Relaxed point defects in TaMoO4 (Cmmm)

Each is one defect in a periodic cell, named by the atoms that it adds and removes. Nearby atoms may have rearranged, and its site needn't be the most stable one. Unless it was free, the lattice is the bulk crystal's, which may come from another functional.

One O vacancy (Mo16O63Ta16), relaxed in r2SCAN+U:
95
Lattice="6.7491 6.8311 6.2435 13.4981 0 12.4869 0 -13.6622 -12.4869" pbc="T T T"
O 3.384 -11.51 -7.857
O 3.375 -8.968 -7.746
O 5.339 -10.309 -6.243
O 6.8 -8.094 -4.774
Mo 6.761 -10.25 -4.686
Mo 3.349 -6.828 -4.659
O 6.8 -5.564 -4.672
O 8.173 -10.166 -3.118
O 4.816 -6.91 -3.146
Ta 6.774 -6.942 -3.11
O 8.711 -6.905 -3.148
O 10.126 -11.516 -1.613
Mo 10.134 -6.824 -1.572
O 6.762 -5.563 -1.634
O 3.387 -4.69 -1.619
Mo 6.757 -3.41 -1.563
O 10.127 -8.973 -1.508
O 6.764 -8.098 -1.507
O 3.372 -2.146 -1.505
Ta 13.407 -13.565 -0.001
O 12.085 -10.331 0
O 11.545 -6.752 0
Ta 6.761 -6.713 -0.002
O 8.71 -6.741 0
O 5.339 -3.497 0
O 8.171 -3.495 0
Ta 10.13 -3.535 -0.001
Mo 3.3 0.017 1.445
O 13.503 -8.102 1.502
O 10.124 -2.136 1.502
O 6.758 -1.272 1.502
Mo 13.508 -10.24 1.559
Mo 10.133 -6.824 1.572
O 13.5 -5.559 1.612
O 10.133 -4.679 1.613
Mo 6.758 -3.41 1.563
O 6.758 1.271 1.617
O 14.923 -10.162 3.123
O 11.545 -6.917 3.116
Ta 13.466 -6.926 3.125
O 15.455 -6.912 3.11
O 8.174 -3.331 3.121
Ta 10.131 -3.279 3.128
O 12.091 -3.321 3.114
O 4.796 -0.085 3.127
Ta 6.716 -0.095 3.117
O 8.706 -0.081 3.134
O 13.505 -5.56 4.626
O 10.129 -4.687 4.593
O 6.751 1.272 4.631
O 13.506 -8.102 4.741
Mo 16.847 -6.828 4.659
Mo 13.5 -3.42 4.683
O 10.136 -2.154 4.748
O 6.754 -1.271 4.741
Mo 10.133 -0.007 4.682
Mo 6.76 3.412 4.686
O 18.289 -6.754 6.244
Ta 13.502 -6.736 6.243
O 15.461 -6.747 6.243
O 12.079 -3.519 6.244
O 14.919 -3.493 6.243
Ta 16.875 -3.504 6.243
Ta 6.757 0.094 6.243
O 8.719 0.076 6.244
O 11.563 0.083 6.244
O 8.179 3.323 6.243
Ta 10.131 3.321 6.243
O 10.12 4.685 7.747
Mo 13.501 -3.42 7.803
O 16.876 -2.142 7.751
O 13.514 -1.267 7.75
Mo 10.133 -0.007 7.805
O 16.875 -4.685 7.856
O 13.511 1.268 7.876
O 10.136 2.142 7.862
O 14.922 -3.335 9.362
Ta 16.879 -3.313 9.372
O 18.836 -3.339 9.36
O 11.566 -0.079 9.39
Ta 13.523 -0.111 9.351
O 15.461 -0.074 9.392
Ta 10.13 3.519 9.357
O 12.087 3.492 9.37
O 13.549 1.267 10.915
Mo 13.508 3.422 10.927
O 13.548 -1.263 11.017
Mo 16.8 0.017 11.04
O 18.31 0.083 12.49
Ta 16.87 3.233 12.486
O 14.926 3.335 12.487
O 16.885 4.678 13.982
O 16.877 2.144 14.136
O 18.84 3.51 15.616
Ta 16.88 3.552 15.601
